Relaxed crystal structures

Li6TiSi (P4/mmm), relaxed in r2SCAN:
{"group": "P4/mmm", "cell": {"a": 3.693, "c": 12.372}, "sites": [["Li", "2g", 0, 0, 0.3765], ["Li", "4i", 0, 0.5, 0.1775], ["Ti", "1a", 0, 0, 0], ["Si", "1c", 0.5, 0.5, 0]]}

Li6TiSi (P4/nmm), relaxed in r2SCAN:
{"group": "P4/nmm", "origin": 2, "cell": {"a": 3.615, "c": 22.565}, "sites": [["Ti", "2c", 0.25, 0.25, 0.0431], ["Si", "2c", 0.25, 0.25, 0.9299], ["Li", "4f", 0.75, 0.25, 0.1539], ["Li", "2c", 0.25, 0.25, 0.257], ["Li", "2c", 0.75, 0.75, 0.32], ["Li", "2c", 0.25, 0.25, 0.3952], ["Li", "2c", 0.75, 0.75, 0.4638]]}

Li6TiSi (P4/nmm), relaxed in r2SCAN:
{"group": "P4/nmm", "origin": 2, "cell": {"a": 4.178, "c": 16.043}, "sites": [["Ti", "2a", 0.75, 0.25, 0], ["Si", "2c", 0.25, 0.25, 0.1031], ["Li", "2c", 0.75, 0.75, 0.1173], ["Li", "4f", 0.75, 0.25, 0.2119], ["Li", "2c", 0.25, 0.25, 0.3471], ["Li", "2c", 0.75, 0.75, 0.3581], ["Li", "2b", 0.75, 0.25, 0.5]]}

Li6TiSi (Cmcm), relaxed in r2SCAN:
{"group": "Cmcm", "cell": {"a": 18.272, "b": 20.27, "c": 4.583}, "sites": [["Ti", "4c", 0, 0.0564, 0.25], ["Ti", "8g", 0.09, 0.9526, 0.25], ["Si", "8g", 0.1564, 0.076, 0.25], ["Si", "4c", 0, 0.8503, 0.25], ["Li", "8g", 0.3222, 0.0837, 0.25], ["Li", "4c", 0.5, 0.0889, 0.25], ["Li", "8g", 0.2405, 0.9595, 0.25], ["Li", "8g", 0.4148, 0.9565, 0.25], ["Li", "8g", 0.1664, 0.8388, 0.25], ["Li", "8g", 0.342, 0.8231, 0.25], ["Li", "4c", 0.5, 0.8243, 0.25], ["Li", "8g", 0.074, 0.1801, 0.25], ["Li", "8g", 0.2378, 0.2001, 0.25], ["Li", "8g", 0.4213, 0.2298, 0.25]]}

Li6TiSi (Pmn21), relaxed in r2SCAN:
{"group": "Pmn2_1", "cell": {"a": 3.644, "b": 87.431, "c": 4.929}, "sites": [["Ti", "2a", 0, -0.0054, 0.1177], ["Ti", "2a", 0, 0.0319, 0.359], ["Ti", "2a", 0, -0.0426, 0.3562], ["Ti", "2a", 0, 0.0699, 0.1169], ["Ti", "2a", 0, -0.0794, 0.118], ["Si", "2a", 0, -0.0154, 0.6336], ["Si", "2a", 0, 0.0219, 0.8429], ["Si", "2a", 0, -0.0529, 0.8401], ["Si", "2a", 0, 0.0595, 0.6348], ["Si", "2a", 0, -0.0909, 0.6216], ["Li", "2a", 0, 0.0996, 0.8309], ["Li", "2a", 0, 0.1084, 0.3435], ["Li", "2a", 0, -0.1197, 0.3943], ["Li", "2a", 0, 0.1454, 0.889], ["Li", "2a", 0, -0.1391, 0.8946], ["Li", "2a", 0, 0.1685, 0.3867], ["Li", "2a", 0, -0.1717, 0.3876], ["Li", "2a", 0, 0.1985, 0.8897], ["Li", "2a", 0, -0.1966, 0.8894], ["Li", "2a", 0, 0.2245, 0.3897], ["Li", "2a", 0, -0.2256, 0.3892], ["Li", "2a", 0, 0.253, 0.8899], ["Li", "2a", 0, -0.2522, 0.8895], ["Li", "2a", 0, 0.2798, 0.3903], ["Li", "2a", 0, -0.2804, 0.3903], ["Li", "2a", 0, 0.3078, 0.8905], ["Li", "2a", 0, -0.3074, 0.8907], ["Li", "2a", 0, 0.3349, 0.3909], ["Li", "2a", 0, -0.3352, 0.391], ["Li", "2a", 0, 0.3627, 0.891], ["Li", "2a", 0, -0.3624, 0.891], ["Li", "2a", 0, 0.3899, 0.3909], ["Li", "2a", 0, -0.3901, 0.3908], ["Li", "2a", 0, 0.4176, 0.8907], ["Li", "2a", 0, -0.4175, 0.8906], ["Li", "2a", 0, 0.4449, 0.3904], ["Li", "2a", 0, -0.4451, 0.3903], ["Li", "2a", 0, 0.4726, 0.8901], ["Li", "2a", 0, -0.4724, 0.8901], ["Li", "2a", 0, 0.4999, 0.39]]}

Li6TiSi (Pmmn), relaxed in r2SCAN:
{"group": "Pmmn", "origin": 2, "cell": {"a": 3.507, "b": 3.593, "c": 123.123}, "sites": [["Ti", "2a", 0.25, 0.25, 0.008], ["Si", "2a", 0.25, 0.25, -0.0127], ["Ti", "2b", 0.25, 0.75, 0.03], ["Ti", "2b", 0.25, 0.75, -0.0461], ["Si", "2b", 0.25, 0.75, 0.0508], ["Si", "2b", 0.25, 0.75, -0.0253], ["Ti", "2a", 0.25, 0.25, 0.084], ["Ti", "2a", 0.25, 0.25, -0.0682], ["Si", "2a", 0.25, 0.25, -0.0894], ["Si", "2a", 0.25, 0.25, 0.0634], ["Li", "2b", 0.25, 0.75, 0.1049], ["Li", "2b", 0.25, 0.75, -0.1044], ["Li", "2a", 0.25, 0.25, 0.1245], ["Li", "2a", 0.25, 0.25, -0.1375], ["Li", "2a", 0.25, 0.25, 0.1513], ["Li", "2a", 0.25, 0.25, -0.165], ["Li", "2a", 0.25, 0.25, 0.1786], ["Li", "2a", 0.25, 0.25, -0.1924], ["Li", "2a", 0.25, 0.25, 0.206], ["Li", "2a", 0.25, 0.25, -0.2197], ["Li", "2a", 0.25, 0.25, 0.2333], ["Li", "2a", 0.25, 0.25, -0.247], ["Li", "2a", 0.25, 0.25, 0.2607], ["Li", "2a", 0.25, 0.25, -0.2744], ["Li", "2a", 0.25, 0.25, 0.2881], ["Li", "2a", 0.25, 0.25, -0.3017], ["Li", "2a", 0.25, 0.25, 0.3154], ["Li", "2a", 0.25, 0.25, -0.3291], ["Li", "2a", 0.25, 0.25, 0.3427], ["Li", "2a", 0.25, 0.25, -0.3564], ["Li", "2a", 0.25, 0.25, 0.3701], ["Li", "2a", 0.25, 0.25, -0.3838], ["Li", "2a", 0.25, 0.25, 0.3974], ["Li", "2a", 0.25, 0.25, -0.4111], ["Li", "2a", 0.25, 0.25, 0.4248], ["Li", "2a", 0.25, 0.25, -0.4385], ["Li", "2a", 0.25, 0.25, 0.4521], ["Li", "2a", 0.25, 0.25, -0.4658], ["Li", "2a", 0.25, 0.25, 0.4795], ["Li", "2a", 0.25, 0.25, -0.4932]]}

Li6TiSi (P4/mbm), relaxed in r2SCAN:
{"group": "P4/mbm", "cell": {"a": 6.523, "c": 36.649}, "sites": [["Ti", "2a", 0, 0, 0], ["Si", "4g", 0.3739, 0.8739, 0], ["Ti", "8k", 0.175, 0.675, 0.046], ["Si", "4e", 0, 0, 0.0742], ["Li", "8k", 0.3505, 0.8505, 0.1103], ["Li", "4e", 0, 0, 0.1443], ["Li", "8k", 0.1808, 0.6808, 0.1904], ["Li", "4e", 0, 0, 0.2458], ["Li", "4f", 0, 0.5, 0.255], ["Li", "8k", 0.219, 0.719, 0.3096], ["Li", "8k", 0.3487, 0.8487, 0.3795], ["Li", "4e", 0, 0, 0.4256], ["Li", "8k", 0.1594, 0.6594, 0.451], ["Li", "4h", 0.3436, 0.8436, 0.5], ["Si", "2b", 0, 0, 0.5]]}

Li6TiSi (P4/nmm), relaxed in r2SCAN:
{"group": "P4/nmm", "origin": 2, "cell": {"a": 3.335, "c": 27.55}, "sites": [["Ti", "2c", 0.25, 0.25, 0.0267], ["Si", "2c", 0.75, 0.75, 0.0697], ["Li", "2c", 0.25, 0.25, 0.1269], ["Li", "2c", 0.75, 0.75, 0.1905], ["Li", "2c", 0.25, 0.25, 0.2582], ["Li", "2c", 0.75, 0.75, 0.3283], ["Li", "2c", 0.25, 0.25, 0.3968], ["Li", "2c", 0.75, 0.75, 0.4654]]}

Li6TiSi (P-4m2), relaxed in r2SCAN:
{"group": "P-4m2", "cell": {"a": 3.557, "c": 122.563}, "sites": [["Ti", "2g", 0, 0.5, 0.0081], ["Si", "2g", 0, 0.5, -0.0127], ["Ti", "2e", 0, 0, 0.03], ["Ti", "2f", 0.5, 0.5, 0.0463], ["Si", "2e", 0, 0, 0.0509], ["Si", "2f", 0.5, 0.5, 0.0255], ["Ti", "2g", 0, 0.5, -0.0844], ["Ti", "2g", 0, 0.5, 0.0684], ["Si", "2g", 0, 0.5, 0.0897], ["Si", "2g", 0, 0.5, -0.0638], ["Li", "2e", 0, 0, 0.105], ["Li", "2f", 0.5, 0.5, 0.1049], ["Li", "2g", 0, 0.5, -0.1244], ["Li", "2g", 0, 0.5, 0.1374], ["Li", "2g", 0, 0.5, -0.1513], ["Li", "2g", 0, 0.5, 0.1649], ["Li", "2g", 0, 0.5, -0.1786], ["Li", "2g", 0, 0.5, 0.1923], ["Li", "2g", 0, 0.5, -0.2059], ["Li", "2g", 0, 0.5, 0.2196], ["Li", "2g", 0, 0.5, -0.2333], ["Li", "2g", 0, 0.5, 0.247], ["Li", "2g", 0, 0.5, -0.2607], ["Li", "2g", 0, 0.5, 0.2743], ["Li", "2g", 0, 0.5, -0.288], ["Li", "2g", 0, 0.5, 0.3017], ["Li", "2g", 0, 0.5, -0.3154], ["Li", "2g", 0, 0.5, 0.3291], ["Li", "2g", 0, 0.5, -0.3427], ["Li", "2g", 0, 0.5, 0.3564], ["Li", "2g", 0, 0.5, -0.3701], ["Li", "2g", 0, 0.5, 0.3838], ["Li", "2g", 0, 0.5, -0.3974], ["Li", "2g", 0, 0.5, 0.4111], ["Li", "2g", 0, 0.5, -0.4248], ["Li", "2g", 0, 0.5, 0.4385], ["Li", "2g", 0, 0.5, -0.4521], ["Li", "2g", 0, 0.5, 0.4658], ["Li", "2g", 0, 0.5, -0.4795], ["Li", "2g", 0, 0.5, 0.4932]]}

Li6TiSi (R-3m), relaxed in r2SCAN:
{"group": "R-3m", "cell": {"a": 4.427, "c": 47.417}, "sites": [["Li", "3a", 0, 0, 0], ["Ti", "6c", 0, 0, 0.3148], ["Si", "6c", 0, 0, 0.3703], ["Li", "6c", 0, 0, 0.0558], ["Li", "6c", 0, 0, 0.2559], ["Li", "6c", 0, 0, 0.4275], ["Li", "6c", 0, 0, 0.1242], ["Li", "6c", 0, 0, 0.1911], ["Li", "3b", 0, 0, 0.5]]}

Li6TiSi (Pmmn), relaxed in r2SCAN:
{"group": "Pmmn", "origin": 2, "cell": {"a": 3.51, "b": 3.596, "c": 73.337}, "sites": [["Li", "2a", 0.25, 0.25, 0.0115], ["Li", "2a", 0.25, 0.25, 0.0574], ["Li", "2a", 0.25, 0.25, 0.1033], ["Li", "2a", 0.25, 0.25, 0.1492], ["Li", "2a", 0.25, 0.25, 0.1951], ["Li", "2a", 0.25, 0.25, 0.241], ["Li", "2a", 0.25, 0.25, 0.2869], ["Li", "2a", 0.25, 0.25, 0.333], ["Li", "2a", 0.25, 0.25, 0.6451], ["Li", "2a", 0.25, 0.25, 0.6901], ["Li", "2a", 0.25, 0.25, 0.7359], ["Li", "2a", 0.25, 0.25, 0.7819], ["Li", "2a", 0.25, 0.25, 0.8278], ["Li", "2a", 0.25, 0.25, 0.8738], ["Li", "2a", 0.25, 0.25, 0.9197], ["Li", "2a", 0.25, 0.25, 0.9656], ["Li", "2b", 0.25, 0.75, 0.3885], ["Li", "2b", 0.25, 0.75, 0.6122], ["Ti", "2a", 0.25, 0.25, 0.4494], ["Ti", "2a", 0.25, 0.25, 0.5771], ["Ti", "2b", 0.25, 0.75, 0.4865], ["Si", "2a", 0.25, 0.25, 0.4138], ["Si", "2a", 0.25, 0.25, 0.5426], ["Si", "2b", 0.25, 0.75, 0.5214]]}
